Relaxed structures: F-43m AlSb(110) on F-43m AlP(110)

3 cells of AlSb(110) on 4 of AlP(110), with [1-1-2] along [1-10]; the film is strained by +2.3% and +2.3% in the plane and −1.4% along its normal. The learned potential PET-MAD placed the film on the substrate, for up to three pairs of terminations. DFT then relaxed up to 6 Å on each side of the interface, with the rest of the substrate held and the rest of the film rigid, and the same atoms of each slab alone.

The strained slab of F-43m AlSb(110) alone (33 Al and 33 Sb atoms), relaxed in r2SCAN+rVV10:
66
Lattice="7.7267 0 0 0 10.9272 0 0 0 35.84" pbc="T T F"
Sb 1.344 3.563 6.979
Sb 3.92 7.204 6.978
Sb 6.495 10.847 6.978
Al 6.765 2.46 7.742
Al 1.615 6.103 7.743
Al 4.189 9.744 7.742
Al 2.508 2.752 9.248
Al 5.084 6.395 9.248
Al 7.66 10.037 9.248
Sb 2.479 0.04 9.344
Sb 5.054 3.684 9.344
Sb 7.632 7.325 9.346
Sb 6.39 0.013 11.459
Al 6.409 2.729 11.477
Sb 1.238 3.654 11.459
Al 1.259 6.371 11.478
Sb 3.814 7.298 11.459
Al 3.834 10.014 11.477
Sb 2.511 0.02 13.616
Al 2.537 2.735 13.616
Sb 5.086 3.663 13.616
Al 5.113 6.377 13.616
Sb 7.662 7.305 13.616
Al 7.688 10.019 13.616
Sb 6.374 0.02 15.767
Al 6.4 2.735 15.766
Sb 1.223 3.663 15.767
Al 1.249 6.377 15.766
Sb 3.798 7.305 15.767
Al 3.825 10.019 15.766
Sb 2.511 0.02 17.917
Al 2.537 2.735 17.917
Sb 5.086 3.663 17.917
Al 5.113 6.377 17.917
Sb 7.662 7.305 17.917
Al 7.688 10.019 17.917
Sb 6.374 0.02 20.067
Al 6.4 2.735 20.067
Sb 1.223 3.663 20.067
Al 1.249 6.377 20.067
Sb 3.798 7.305 20.067
Al 3.825 10.019 20.067
Sb 2.511 0.02 22.218
Al 2.537 2.735 22.217
Sb 5.086 3.663 22.218
Al 5.113 6.377 22.217
Sb 7.662 7.305 22.218
Al 7.688 10.019 22.217
Sb 6.391 0.012 24.378
Al 6.407 2.731 24.36
Sb 1.24 3.654 24.378
Al 1.256 6.373 24.36
Sb 3.815 7.297 24.378
Al 3.832 10.015 24.36
Sb 2.475 0.042 26.494
Sb 5.05 3.684 26.494
Sb 7.626 7.327 26.494
Al 2.507 2.753 26.592
Al 5.082 6.395 26.592
Al 7.658 10.038 26.592
Al 6.762 2.464 28.096
Al 1.611 6.106 28.096
Al 4.187 9.749 28.096
Sb 1.34 3.568 28.862
Sb 3.915 7.21 28.862
Sb 6.491 10.852 28.862
